Relaxed structures from a DFT study of these cases:
- tricarbonyl(trimethylenemethane)ruthenium adsorbed on a full inhibitor layer of 1-hexyne (bound by BuCCH → C6H9* + ½ H2; 5.6 per nm²) on bare TiN(100)
- the reaction Ru(tmm)(CO)3 → Ru(tmm)(CO)2* + CO* (Ru(tmm)(CO)3 = tricarbonyl(trimethylenemethane)ruthenium) at a full inhibitor layer of 1-hexyne (bound by BuCCH → C6H9* + ½ H2; 5.6 per nm²) on bare TiN(100)
- tricarbonyl(trimethylenemethane)ruthenium adsorbed on a full inhibitor layer of 1-hexyne (bound by BuCCH → C6H9* + ½ H2; 5.6 per nm²), less one molecule per cell, on bare TiN(100)
- the reaction Ru(tmm)(CO)3 → Ru(tmm)(CO)2* + CO* (Ru(tmm)(CO)3 = tricarbonyl(trimethylenemethane)ruthenium) at a full inhibitor layer of 1-hexyne (bound by BuCCH → C6H9* + ½ H2; 5.6 per nm²), less one molecule per cell, on bare TiN(100)

They can include metastable forms and reference structures, such as a clean host or a free molecule. Learned potentials proposed many of the starting structures, and made any amorphous part.

A slab (C67H96N80O3RuTi80), relaxed in r2SCAN+rVV10 with the first 80 atoms held:
327
Lattice="13.3585 0 0 0 13.3585 0 0 0 32.5" pbc="T T F"
N 0 0 6
N 6.679 0 6
Ti 4.676 0.668 6
Ti 11.355 0.668 6
N 2.672 1.336 6
N 9.351 1.336 6
Ti 0.668 2.004 6
Ti 7.347 2.004 6
N 5.343 2.672 6
N 12.023 2.672 6
Ti 3.34 3.34 6
Ti 10.019 3.34 6
N 1.336 4.008 6
N 8.015 4.008 6
Ti 6.011 4.676 6
Ti 12.691 4.676 6
N 4.008 5.343 6
N 10.687 5.343 6
Ti 2.004 6.011 6
Ti 8.683 6.011 6
N 0 6.679 6
N 6.679 6.679 6
Ti 4.676 7.347 6
Ti 11.355 7.347 6
N 2.672 8.015 6
N 9.351 8.015 6
Ti 0.668 8.683 6
Ti 7.347 8.683 6
N 5.343 9.351 6
N 12.023 9.351 6
Ti 3.34 10.019 6
Ti 10.019 10.019 6
N 1.336 10.687 6
N 8.015 10.687 6
Ti 6.011 11.355 6
Ti 12.691 11.355 6
N 4.008 12.023 6
N 10.687 12.023 6
Ti 2.004 12.691 6
Ti 8.683 12.691 6
Ti 0 0 8.112
Ti 6.679 0 8.112
N 4.676 0.668 8.112
N 11.355 0.668 8.112
Ti 2.672 1.336 8.112
Ti 9.351 1.336 8.112
N 0.668 2.004 8.112
N 7.347 2.004 8.112
Ti 5.343 2.672 8.112
Ti 12.023 2.672 8.112
N 3.34 3.34 8.112
N 10.019 3.34 8.112
Ti 1.336 4.008 8.112
Ti 8.015 4.008 8.112
N 6.011 4.676 8.112
N 12.691 4.676 8.112
Ti 4.008 5.343 8.112
Ti 10.687 5.343 8.112
N 2.004 6.011 8.112
N 8.683 6.011 8.112
Ti 0 6.679 8.112
Ti 6.679 6.679 8.112
N 4.676 7.347 8.112
N 11.355 7.347 8.112
Ti 2.672 8.015 8.112
Ti 9.351 8.015 8.112
N 0.668 8.683 8.112
N 7.347 8.683 8.112
Ti 5.343 9.351 8.112
Ti 12.023 9.351 8.112
N 3.34 10.019 8.112
N 10.019 10.019 8.112
Ti 1.336 10.687 8.112
Ti 8.015 10.687 8.112
N 6.011 11.355 8.112
N 12.691 11.355 8.112
Ti 4.008 12.023 8.112
Ti 10.687 12.023 8.112
N 2.004 12.691 8.112
N 8.683 12.691 8.112
N 6.677 0.002 10.249
Ti 4.674 0.672 10.234
Ti 11.353 0.667 10.233
N 2.67 1.337 10.25
Ti 0.668 2.006 10.234
Ti 7.344 2.004 10.232
N 12.021 2.672 10.248
Ti 3.336 3.34 10.233
Ti 10.018 3.342 10.231
N 8.014 4.008 10.247
Ti 6.012 4.679 10.231
Ti 12.688 4.675 10.23
N 4.008 5.344 10.248
N 10.685 5.346 10.249
Ti 2.006 6.014 10.231
Ti 8.68 6.013 10.23
N 0.001 6.679 10.249
Ti 4.673 7.349 10.231
Ti 11.358 7.35 10.229
N 9.353 8.016 10.247
Ti 0.667 8.685 10.231
Ti 7.349 8.687 10.229
N 5.345 9.352 10.249
Ti 3.341 10.023 10.232
Ti 10.019 10.022 10.231
Ti 6.01 11.358 10.232
Ti 12.692 11.357 10.236
N 10.687 12.023 10.248
Ti 2.001 12.691 10.234
Ti 8.682 12.695 10.234
N 13.357 0.003 10.251
N 9.349 1.339 10.25
N 5.341 2.675 10.251
N 1.334 4.011 10.252
N 6.678 6.683 10.25
N 2.671 8.019 10.251
N 12.023 9.354 10.251
N 1.336 10.687 10.253
N 8.015 10.691 10.25
N 4.007 12.026 10.251
Ti 13.355 0.006 12.256
N 4.677 0.677 12.317
N 11.344 0.658 12.309
Ti 9.348 1.341 12.254
N 0.672 2.011 12.315
N 7.336 1.997 12.313
Ti 5.339 2.68 12.255
N 3.328 3.331 12.313
N 10.028 3.345 12.31
Ti 1.332 4.016 12.258
N 6.025 4.682 12.308
N 12.676 4.663 12.304
Ti 10.684 5.351 12.252
N 2.023 6.016 12.305
N 8.672 6.005 12.309
Ti 6.677 6.689 12.255
N 4.665 7.339 12.31
N 11.376 7.349 12.308
Ti 2.671 8.024 12.256
N 0.656 8.669 12.311
N 7.367 8.688 12.303
Ti 12.024 9.351 12.255
N 3.361 10.023 12.309
N 10.012 10.011 12.312
Ti 8.014 10.694 12.255
N 6.003 11.347 12.315
N 12.7 11.358 12.337
Ti 4.007 12.028 12.256
N 1.994 12.679 12.316
N 8.683 12.699 12.32
Ti 6.673 0.017 12.518
Ti 2.665 1.353 12.516
Ti 12.014 2.688 12.511
Ti 8.009 4.028 12.506
Ti 4.003 5.36 12.51
Ti 13.357 6.689 12.506
Ti 9.345 8.034 12.499
Ti 5.341 9.365 12.507
Ti 1.333 10.7 12.517
Ti 10.684 12.03 12.506
C 8.104 3.778 14.546
C 4.139 5.068 14.547
C 0.173 6.311 14.53
C 9.508 7.76 14.532
C 5.529 9.043 14.536
C 1.515 10.355 14.543
C 2.669 1.104 14.562
C 12.057 2.416 14.554
C 10.641 11.833 14.553
C 6.648 13.155 14.564
C 8.329 3.102 15.547
C 4.408 4.38 15.529
C 0.471 5.583 15.475
C 9.845 7.058 15.482
C 5.88 8.348 15.488
C 1.822 9.636 15.492
C 2.756 0.453 15.6
C 12.204 1.731 15.563
C 6.687 12.55 15.632
C 10.588 11.43 15.711
H 10.836 5.359 16.142
H 1.413 3.865 16.171
H 6.932 6.691 16.165
H 2.738 7.894 16.154
H 9.181 1.384 16.331
H 5.316 2.67 16.274
H 12.998 13.353 16.356
H 3.488 12.095 16.491
C 4.709 3.507 16.646
C 0.798 4.686 16.566
C 10.229 6.174 16.561
C 6.283 7.477 16.574
C 2.174 8.738 16.574
H 7.403 10.885 16.626
C 12.394 0.847 16.696
C 8.588 2.241 16.682
C 6.774 11.758 16.843
C 2.891 12.971 16.773
H 13.231 4.212 16.916
H 11.425 0.419 16.983
H 7.638 1.816 17.027
H 3.774 3.054 16.998
H 9.327 5.693 16.959
H 5.394 6.958 16.952
H 1.253 8.302 16.983
H 1.907 12.569 17.049
H 12.31 9.685 17.074
C 10.57 10.961 17.08
H 5.783 11.347 17.082
H 9.888 10.102 17.158
H 11.954 7.226 17.301
H 7.945 8.601 17.345
H 3.924 9.765 17.289
H 2.501 5.706 17.397
H 12.664 11.361 17.422
H 10.286 3.276 17.503
H 6.406 4.546 17.468
H 0.688 1.863 17.624
C 11.948 10.559 17.624
H 4.517 0.68 17.689
C 1.523 5.351 17.74
C 11.003 6.849 17.696
C 7.005 8.184 17.725
C 2.985 9.382 17.703
H 10.151 11.742 17.731
C 9.31 2.92 17.849
C 5.433 4.182 17.816
H 8.311 12.918 17.797
C 13.06 1.488 17.915
C 3.532 0.303 17.981
H 4.864 5.063 18.133
H 0.962 6.237 18.053
H 10.439 7.718 18.051
H 6.399 9.03 18.067
H 2.434 10.243 18.094
C 7.336 12.499 18.06
H 12.476 2.36 18.232
H 8.744 3.807 18.156
H 2.935 1.178 18.26
H 6.691 13.352 18.298
H 3.884 7.578 18.448
H 11.785 5.007 18.467
H 7.866 6.391 18.536
H 2.237 3.517 18.599
H 10.043 1.102 18.723
H 6.172 2.356 18.67
H 0.422 13.005 18.744
C 11.249 5.884 18.847
C 3.27 8.4 18.831
C 1.686 4.408 18.924
C 7.28 7.246 18.892
H 4.257 11.852 18.876
C 9.474 1.986 19.039
C 5.61 3.239 18.998
H 8.071 10.719 19.006
C 13.193 0.51 19.074
C 11.89 10.277 19.118
H 0.698 4.049 19.236
H 10.286 5.511 19.215
H 6.33 6.83 19.248
H 2.33 7.941 19.156
H 0.343 9.093 19.192
C 3.666 12.726 19.174
H 12.201 0.117 19.332
H 8.489 1.614 19.339
H 4.627 2.868 19.311
H 11.19 9.455 19.304
C 7.469 11.594 19.276
H 2.676 12.338 19.445
H 6.479 11.207 19.546
H 0.577 10.787 19.618
H 11.468 11.148 19.634
H 12.994 6.88 19.671
H 8.961 8.341 19.727
H 4.904 9.498 19.748
C 13.248 9.941 19.711
H 3.384 5.41 19.834
H 7.296 4.265 19.904
H 11.139 3.026 19.968
C 12.025 6.497 20
C 3.953 9.041 20.031
H 5.294 0.42 20.144
H 1.467 1.528 20.073
C 2.394 5.041 20.114
C 8.006 7.917 20.051
C 10.154 2.637 20.234
C 6.313 3.88 20.186
C 0.479 1.125 20.308
H 9.117 12.6 20.262
C 4.305 0.026 20.388
H 11.477 7.334 20.44
H 1.827 5.889 20.505
H 7.412 8.735 20.468
H 3.326 9.825 20.463
C 8.093 12.285 20.479
H 9.565 3.474 20.614
H 5.734 4.72 20.579
H 3.7 0.862 20.749
H 13.234 1.947 20.7
H 12.211 5.764 20.789
H 4.156 8.306 20.814
H 13.179 9.684 20.771
H 7.527 13.176 20.763
H 2.524 4.324 20.928
H 8.212 7.207 20.855
H 6.456 3.165 20.999
H 0.6 0.388 21.106
H 10.286 1.925 21.053
H 4.422 12.677 21.212
H 8.13 11.621 21.343
O 10.236 10.014 21.989
O 9.794 5.478 22.513
O 0.633 7.438 22.631
C 10.612 9.176 22.672
C 10.341 6.357 23
C 12.945 7.573 23.071
Ru 11.221 7.816 23.868
H 9.21 9.11 25.43
C 9.692 8.142 25.475
C 11.876 9.166 25.535
H 11.442 10.157 25.493
H 9.041 7.293 25.638
H 12.937 9.119 25.746
C 11.655 6.778 25.808
C 11.047 8.068 25.926
H 11.048 5.898 25.979
H 12.711 6.678 26.025

A slab (C67H96N80O3RuTi80), relaxed in r2SCAN+rVV10 with the first 80 atoms held:
327
Lattice="13.3585 0 0 0 13.3585 0 0 0 32.5" pbc="T T F"
N 0 0 6
N 6.679 0 6
Ti 4.676 0.668 6
Ti 11.355 0.668 6
N 2.672 1.336 6
N 9.351 1.336 6
Ti 0.668 2.004 6
Ti 7.347 2.004 6
N 5.343 2.672 6
N 12.023 2.672 6
Ti 3.34 3.34 6
Ti 10.019 3.34 6
N 1.336 4.008 6
N 8.015 4.008 6
Ti 6.011 4.676 6
Ti 12.691 4.676 6
N 4.008 5.343 6
N 10.687 5.343 6
Ti 2.004 6.011 6
Ti 8.683 6.011 6
N 0 6.679 6
N 6.679 6.679 6
Ti 4.676 7.347 6
Ti 11.355 7.347 6
N 2.672 8.015 6
N 9.351 8.015 6
Ti 0.668 8.683 6
Ti 7.347 8.683 6
N 5.343 9.351 6
N 12.023 9.351 6
Ti 3.34 10.019 6
Ti 10.019 10.019 6
N 1.336 10.687 6
N 8.015 10.687 6
Ti 6.011 11.355 6
Ti 12.691 11.355 6
N 4.008 12.023 6
N 10.687 12.023 6
Ti 2.004 12.691 6
Ti 8.683 12.691 6
Ti 0 0 8.112
Ti 6.679 0 8.112
N 4.676 0.668 8.112
N 11.355 0.668 8.112
Ti 2.672 1.336 8.112
Ti 9.351 1.336 8.112
N 0.668 2.004 8.112
N 7.347 2.004 8.112
Ti 5.343 2.672 8.112
Ti 12.023 2.672 8.112
N 3.34 3.34 8.112
N 10.019 3.34 8.112
Ti 1.336 4.008 8.112
Ti 8.015 4.008 8.112
N 6.011 4.676 8.112
N 12.691 4.676 8.112
Ti 4.008 5.343 8.112
Ti 10.687 5.343 8.112
N 2.004 6.011 8.112
N 8.683 6.011 8.112
Ti 0 6.679 8.112
Ti 6.679 6.679 8.112
N 4.676 7.347 8.112
N 11.355 7.347 8.112
Ti 2.672 8.015 8.112
Ti 9.351 8.015 8.112
N 0.668 8.683 8.112
N 7.347 8.683 8.112
Ti 5.343 9.351 8.112
Ti 12.023 9.351 8.112
N 3.34 10.019 8.112
N 10.019 10.019 8.112
Ti 1.336 10.687 8.112
Ti 8.015 10.687 8.112
N 6.011 11.355 8.112
N 12.691 11.355 8.112
Ti 4.008 12.023 8.112
Ti 10.687 12.023 8.112
N 2.004 12.691 8.112
N 8.683 12.691 8.112
N 6.678 0.001 10.249
Ti 4.673 0.671 10.23
Ti 11.357 0.666 10.234
N 2.669 1.337 10.247
Ti 0.665 2.007 10.232
Ti 7.348 2.005 10.231
N 5.345 2.674 10.25
N 12.021 2.673 10.248
Ti 3.34 3.341 10.231
Ti 10.019 3.343 10.233
N 8.014 4.008 10.248
Ti 6.012 4.679 10.232
Ti 12.692 4.677 10.233
N 4.007 5.344 10.248
Ti 2.005 6.015 10.233
Ti 8.684 6.011 10.233
N 0.001 6.68 10.246
Ti 4.677 7.347 10.233
Ti 11.356 7.349 10.233
N 9.353 8.015 10.246
Ti 0.67 8.683 10.233
Ti 7.351 8.685 10.234
N 5.346 9.35 10.246
Ti 3.343 10.022 10.235
Ti 10.022 10.018 10.232
N 1.337 10.686 10.247
Ti 6.014 11.351 10.232
Ti 12.692 11.358 10.237
Ti 2.006 12.688 10.233
Ti 8.684 12.694 10.232
N 0.003 0.001 10.252
N 9.353 1.338 10.251
N 1.337 4.01 10.251
N 10.689 5.346 10.251
N 6.682 6.682 10.251
N 2.675 8.018 10.251
N 12.026 9.353 10.252
N 8.019 10.689 10.251
N 4.011 12.024 10.252
N 10.688 12.023 10.252
Ti 0.008 0.005 12.26
N 4.655 0.687 12.301
N 11.356 0.654 12.313
Ti 9.353 1.34 12.255
N 0.653 2.02 12.304
N 7.346 1.988 12.312
Ti 5.344 2.676 12.254
N 3.338 3.324 12.31
N 10.01 3.352 12.311
Ti 1.338 4.012 12.255
N 6.006 4.686 12.314
N 12.691 4.665 12.315
Ti 10.69 5.348 12.256
N 2.002 6.021 12.314
N 8.683 5.998 12.313
Ti 6.683 6.683 12.256
N 4.676 7.333 12.315
N 11.356 7.355 12.315
Ti 2.679 8.019 12.256
N 0.67 8.673 12.315
N 7.354 8.69 12.316
Ti 12.026 9.353 12.255
N 3.35 10.024 12.321
N 10.024 10.004 12.309
Ti 8.025 10.692 12.256
N 6.017 11.336 12.302
N 12.687 11.364 12.341
Ti 4.018 12.028 12.26
N 2.008 12.676 12.303
N 8.665 12.708 12.308
Ti 6.689 0.01 12.496
Ti 2.68 1.345 12.501
Ti 12.032 2.682 12.509
Ti 8.025 4.017 12.507
Ti 4.018 5.352 12.509
Ti 0.014 6.692 12.512
Ti 9.361 8.026 12.513
Ti 5.358 9.363 12.513
Ti 1.348 10.693 12.5
Ti 10.7 12.034 12.512
C 2.326 1.16 14.529
C 11.776 2.52 14.547
C 7.801 3.827 14.547
C 3.813 5.139 14.547
C 1.297 10.531 14.547
C 10.336 11.898 14.534
C 6.285 13.185 14.513
C 13.228 6.531 14.553
C 9.236 7.827 14.555
C 5.286 9.15 14.558
C 5.569 12.797 15.435
C 1.672 0.758 15.489
C 9.634 11.527 15.474
C 11.198 2.119 15.555
C 7.275 3.388 15.566
C 3.332 4.672 15.577
C 12.809 6.094 15.621
C 8.877 7.35 15.628
C 4.977 8.638 15.631
C 1.123 10.21 15.718
H 7.868 10.642 16.121
H 3.763 12.008 16.108
H 13.27 13.282 16.209
H 9.511 1.228 16.361
H 5.65 2.419 16.41
H 1.759 3.654 16.462
C 4.743 12.297 16.515
C 0.897 0.224 16.592
H 11.304 5.052 16.582
H 7.455 6.227 16.622
H 3.584 7.488 16.63
C 8.801 11.033 16.551
C 10.488 1.593 16.703
C 6.616 2.832 16.73
C 2.722 4.093 16.756
C 12.261 5.527 16.834
C 8.392 6.749 16.853
C 4.526 8.003 16.854
H 5.191 11.369 16.887
H 1.375 12.657 16.936
H 12.072 9.579 17.002
H 9.302 10.17 17.004
H 11.016 0.702 17.069
H 7.193 1.97 17.093
H 3.332 3.246 17.099
H 5.231 7.211 17.141
C 0.849 9.879 17.1
H 12.909 4.707 17.175
H 9.089 5.964 17.176
H 12.542 11.249 17.215
H 7.893 12.88 17.184
H 3.962 0.779 17.31
H 1.034 8.809 17.266
H 0.102 2.028 17.457
H 9.679 3.422 17.494
H 5.766 4.644 17.517
C 12.776 10.228 17.533
H 1.868 5.894 17.565
H 11.394 7.329 17.636
C 8.469 12.064 17.635
H 7.475 8.52 17.667
H 3.666 9.78 17.702
C 4.552 13.287 17.67
C 0.714 1.177 17.778
H 1.553 10.414 17.755
C 10.291 2.586 17.854
C 6.399 3.824 17.877
C 2.514 5.077 17.911
H 5.528 0.326 17.965
C 12.056 6.526 17.978
C 8.164 7.738 18.002
C 4.318 8.966 18.028
H 9.397 12.502 18.013
H 1.688 1.583 18.068
H 11.259 3.008 18.14
H 7.359 4.268 18.158
H 3.474 5.531 18.175
H 13.016 6.997 18.222
H 9.111 8.238 18.237
H 5.276 9.426 18.296
H 6.736 11.061 18.407
H 2.908 12.234 18.573
H 12.47 0.054 18.674
H 8.672 1.502 18.758
H 4.811 2.705 18.791
C 7.693 11.438 18.785
H 0.952 3.945 18.856
H 10.514 5.395 18.949
C 3.881 12.642 18.875
C 0.076 0.483 18.974
H 6.673 6.564 19.005
H 2.775 7.801 18.952
H 10.455 9.884 19.025
C 12.608 10.104 19.04
C 9.632 1.934 19.062
C 5.761 3.161 19.09
C 1.905 4.408 19.135
H 8.239 10.561 19.148
C 11.474 5.851 19.213
C 7.619 7.058 19.25
C 3.716 8.278 19.244
H 4.478 11.783 19.198
H 11.002 11.542 19.252
H 0.704 12.993 19.271
H 10.246 1.088 19.395
H 6.399 2.333 19.422
H 12.828 9.076 19.35
H 2.555 3.585 19.456
H 12.126 5.021 19.512
C 11.218 10.501 19.508
H 13.356 10.735 19.533
H 8.306 6.258 19.555
H 4.38 7.466 19.568
H 6.906 13.281 19.622
H 3.103 1.11 19.755
H 12.605 2.261 19.905
H 8.802 3.743 19.924
H 4.897 4.957 19.946
C 7.453 12.392 19.946
C 3.696 0.239 20.046
H 1.049 6.203 20.003
H 10.654 7.647 20.115
H 6.7 8.808 20.143
H 2.766 10.023 20.112
C 13.237 1.408 20.167
C 9.417 2.891 20.225
C 5.528 4.117 20.25
C 1.687 5.365 20.299
H 4.66 0.605 20.407
C 11.284 6.796 20.39
C 7.407 8.019 20.411
C 3.461 9.232 20.402
H 8.398 12.729 20.377
H 0.835 1.802 20.52
H 10.368 3.285 20.593
H 6.471 4.531 20.617
H 11.105 10.394 20.588
H 2.633 5.782 20.651
H 12.244 7.194 20.729
H 8.346 8.504 20.696
H 4.385 9.712 20.733
H 6.87 11.919 20.74
H 3.186 13.111 20.879
H 12.761 0.89 21.003
H 8.916 2.395 21.059
H 5.034 3.617 21.086
H 1.207 4.864 21.143
H 10.814 6.292 21.238
H 7.016 7.504 21.291
H 3.03 8.711 21.261
O 1.15 11.591 21.763
O 10.242 13.274 22.08
C 0.258 11.582 22.48
H 12.007 8.901 22.583
H 10.303 9.569 22.737
C 10.966 12.625 22.685
C 11.312 9.526 23.13
Ru 12.152 11.528 23.708
H 0.253 9.185 24.439
C 11.513 9.725 24.531
H 9.62 10.756 24.782
C 12.793 12.922 24.849
C 12.88 9.804 24.942
C 10.642 10.685 25.135
O 13.168 0.373 25.565
H 13.102 10.064 25.97
H 10.81 10.966 26.167

A slab (C60H90N80Ti80), relaxed in r2SCAN+rVV10 with the first 80 atoms held:
310
Lattice="13.3585 0 0 0 13.3585 0 0 0 30" pbc="T T F"
N 0 0 6
N 6.679 0 6
Ti 4.676 0.668 6
Ti 11.355 0.668 6
N 2.672 1.336 6
N 9.351 1.336 6
Ti 0.668 2.004 6
Ti 7.347 2.004 6
N 5.343 2.672 6
N 12.023 2.672 6
Ti 3.34 3.34 6
Ti 10.019 3.34 6
N 1.336 4.008 6
N 8.015 4.008 6
Ti 6.011 4.676 6
Ti 12.691 4.676 6
N 4.008 5.343 6
N 10.687 5.343 6
Ti 2.004 6.011 6
Ti 8.683 6.011 6
N 0 6.679 6
N 6.679 6.679 6
Ti 4.676 7.347 6
Ti 11.355 7.347 6
N 2.672 8.015 6
N 9.351 8.015 6
Ti 0.668 8.683 6
Ti 7.347 8.683 6
N 5.343 9.351 6
N 12.023 9.351 6
Ti 3.34 10.019 6
Ti 10.019 10.019 6
N 1.336 10.687 6
N 8.015 10.687 6
Ti 6.011 11.355 6
Ti 12.691 11.355 6
N 4.008 12.023 6
N 10.687 12.023 6
Ti 2.004 12.691 6
Ti 8.683 12.691 6
Ti 0 0 8.112
Ti 6.679 0 8.112
N 4.676 0.668 8.112
N 11.355 0.668 8.112
Ti 2.672 1.336 8.112
Ti 9.351 1.336 8.112
N 0.668 2.004 8.112
N 7.347 2.004 8.112
Ti 5.343 2.672 8.112
Ti 12.023 2.672 8.112
N 3.34 3.34 8.112
N 10.019 3.34 8.112
Ti 1.336 4.008 8.112
Ti 8.015 4.008 8.112
N 6.011 4.676 8.112
N 12.691 4.676 8.112
Ti 4.008 5.343 8.112
Ti 10.687 5.343 8.112
N 2.004 6.011 8.112
N 8.683 6.011 8.112
Ti 0 6.679 8.112
Ti 6.679 6.679 8.112
N 4.676 7.347 8.112
N 11.355 7.347 8.112
Ti 2.672 8.015 8.112
Ti 9.351 8.015 8.112
N 0.668 8.683 8.112
N 7.347 8.683 8.112
Ti 5.343 9.351 8.112
Ti 12.023 9.351 8.112
N 3.34 10.019 8.112
N 10.019 10.019 8.112
Ti 1.336 10.687 8.112
Ti 8.015 10.687 8.112
N 6.011 11.355 8.112
N 12.691 11.355 8.112
Ti 4.008 12.023 8.112
Ti 10.687 12.023 8.112
N 2.004 12.691 8.112
N 8.683 12.691 8.112
N 6.679 0 10.249
Ti 4.674 0.671 10.231
Ti 11.358 0.666 10.233
N 2.67 1.337 10.248
Ti 0.667 2.007 10.232
Ti 7.349 2.004 10.231
N 12.022 2.673 10.248
Ti 3.341 3.34 10.231
Ti 10.019 3.343 10.232
N 8.014 4.008 10.248
Ti 6.012 4.679 10.232
Ti 12.692 4.676 10.233
N 4.008 5.344 10.248
Ti 2.005 6.015 10.232
Ti 8.684 6.011 10.232
N 0.001 6.68 10.247
Ti 4.678 7.348 10.233
Ti 11.356 7.349 10.232
N 9.353 8.015 10.246
Ti 0.671 8.684 10.232
Ti 7.35 8.685 10.233
N 5.346 9.35 10.248
Ti 3.342 10.022 10.236
Ti 10.022 10.018 10.232
N 1.337 10.686 10.248
Ti 6.014 11.352 10.232
Ti 12.693 11.358 10.236
Ti 2.006 12.688 10.233
Ti 8.685 12.694 10.232
N 0.003 0.001 10.252
N 9.353 1.338 10.251
N 5.345 2.674 10.25
N 1.338 4.01 10.251
N 10.689 5.346 10.251
N 6.682 6.682 10.251
N 2.675 8.018 10.251
N 12.026 9.353 10.251
N 8.019 10.689 10.251
N 4.011 12.024 10.252
N 10.688 12.023 10.252
Ti 0.008 0.005 12.26
N 4.658 0.685 12.303
N 11.357 0.654 12.311
Ti 9.354 1.34 12.256
N 0.655 2.019 12.306
N 7.347 1.988 12.31
Ti 5.346 2.676 12.255
N 3.339 3.324 12.309
N 10.01 3.352 12.31
Ti 1.339 4.013 12.256
N 6.006 4.687 12.313
N 12.692 4.665 12.314
Ti 10.691 5.348 12.256
N 2.002 6.022 12.312
N 8.683 5.997 12.31
Ti 6.683 6.683 12.257
N 4.676 7.334 12.314
N 11.355 7.356 12.314
Ti 2.679 8.018 12.256
N 0.671 8.675 12.315
N 7.354 8.69 12.314
Ti 12.026 9.353 12.256
N 3.348 10.024 12.325
N 10.023 10.003 12.308
Ti 8.025 10.691 12.257
N 6.016 11.337 12.303
N 12.687 11.363 12.336
Ti 4.016 12.027 12.26
N 2.008 12.676 12.304
N 8.667 12.707 12.308
Ti 6.69 0.009 12.498
Ti 2.681 1.345 12.503
Ti 12.033 2.682 12.504
Ti 8.026 4.016 12.505
Ti 4.019 5.352 12.506
Ti 0.014 6.692 12.507
Ti 9.361 8.024 12.51
Ti 5.36 9.362 12.514
Ti 1.344 10.693 12.508
Ti 10.7 12.034 12.511
C 2.339 1.162 14.532
C 11.767 2.518 14.541
C 7.789 3.827 14.544
C 3.803 5.143 14.544
C 13.22 6.535 14.547
C 9.212 7.815 14.549
C 10.355 11.888 14.536
C 6.311 13.183 14.519
C 5.288 9.147 14.559
C 1.26 10.546 14.558
C 1.687 0.764 15.495
C 11.174 2.118 15.541
C 9.676 11.505 15.486
C 5.612 12.786 15.45
C 7.241 3.389 15.552
C 3.301 4.683 15.566
C 12.774 6.1 15.605
C 8.833 7.34 15.616
C 4.961 8.635 15.626
C 1.093 10.256 15.739
H 3.824 11.962 16.127
H 7.925 10.616 16.168
H 13.298 13.26 16.21
H 9.481 1.218 16.327
H 5.6 2.422 16.371
H 1.705 3.684 16.428
H 11.239 5.079 16.54
C 4.798 12.274 16.533
C 0.912 0.235 16.599
H 7.387 6.239 16.599
H 3.534 7.514 16.61
C 8.869 11.003 16.58
C 10.449 1.597 16.681
C 6.561 2.834 16.705
C 2.667 4.113 16.737
C 12.199 5.539 16.808
C 8.331 6.746 16.837
C 4.489 8.004 16.842
H 5.266 11.357 16.91
H 9.378 10.135 17.016
H 1.407 12.688 16.969
H 10.98 0.716 17.066
H 7.132 1.973 17.076
H 3.265 3.261 17.09
H 5.171 7.191 17.126
H 12.089 9.649 17.12
C 0.868 9.941 17.134
H 12.83 4.71 17.156
H 9.013 5.948 17.162
H 7.999 12.859 17.239
H 3.984 0.746 17.318
H 1.065 8.872 17.299
H 0.074 2.043 17.414
H 9.603 3.423 17.438
H 12.572 11.312 17.367
H 5.688 4.64 17.482
H 1.808 5.917 17.533
H 11.326 7.339 17.609
C 12.817 10.281 17.639
H 7.437 8.528 17.65
H 3.664 9.792 17.7
C 8.562 12.027 17.678
C 4.582 13.262 17.685
C 0.689 1.205 17.763
C 10.223 2.601 17.816
C 6.327 3.827 17.848
H 1.599 10.481 17.753
C 2.451 5.102 17.887
H 5.549 0.315 17.992
C 11.989 6.536 17.952
C 8.11 7.733 17.988
C 4.298 8.962 18.023
H 1.65 1.628 18.071
H 11.182 3.042 18.107
H 7.281 4.282 18.133
H 9.501 12.441 18.056
H 3.41 5.556 18.156
H 12.946 7.008 18.2
H 9.061 8.217 18.236
H 5.265 9.4 18.296
H 6.818 11.038 18.443
H 12.436 0.077 18.63
H 2.949 12.174 18.561
H 8.609 1.51 18.718
H 4.742 2.701 18.76
H 0.882 3.975 18.826
C 7.777 11.406 18.825
H 10.454 5.383 18.904
H 2.731 7.819 18.933
C 3.906 12.607 18.88
C 0.028 0.519 18.951
C 9.563 1.953 19.024
H 6.591 6.574 18.964
C 5.689 3.163 19.06
C 1.834 4.437 19.109
C 12.714 10.096 19.146
C 11.403 5.855 19.181
C 7.54 7.053 19.225
C 3.679 8.279 19.232
H 10.559 9.882 19.198
H 8.314 10.524 19.189
H 4.519 11.763 19.217
H 0.656 13.036 19.269
H 10.184 1.115 19.365
H 6.331 2.338 19.394
H 2.48 3.611 19.433
H 12.953 9.057 19.399
H 12.064 5.035 19.487
H 8.212 6.241 19.532
H 11.122 11.516 19.539
H 4.327 7.454 19.554
H 0.12 10.71 19.637
H 3.06 1.053 19.742
C 11.343 10.457 19.698
H 6.988 13.249 19.661
H 12.522 2.299 19.841
H 8.714 3.763 19.868
H 4.813 4.955 19.913
C 3.674 0.201 20.045
H 0.981 6.235 19.972
C 7.537 12.361 19.985
C 13.148 1.451 20.13
H 10.537 7.631 20.071
H 6.649 8.817 20.118
H 2.752 10.029 20.111
C 9.333 2.917 20.18
C 5.448 4.119 20.219
C 1.613 5.395 20.271
H 4.621 0.595 20.422
C 11.179 6.795 20.356
C 7.327 8.006 20.393
C 3.436 9.226 20.399
H 8.484 12.7 20.415
H 0.733 1.854 20.509
H 10.278 3.321 20.552
H 6.388 4.537 20.588
H 2.559 5.807 20.629
H 12.123 7.214 20.715
H 8.27 8.461 20.709
H 4.367 9.69 20.734
H 11.272 10.256 20.769
H 6.959 11.887 20.782
H 3.166 13.062 20.874
H 12.65 0.935 20.954
H 8.827 2.427 21.014
H 4.955 3.617 21.055
H 1.125 4.896 21.112
H 10.704 6.28 21.194
H 6.9 7.491 21.256
H 2.997 8.704 21.252
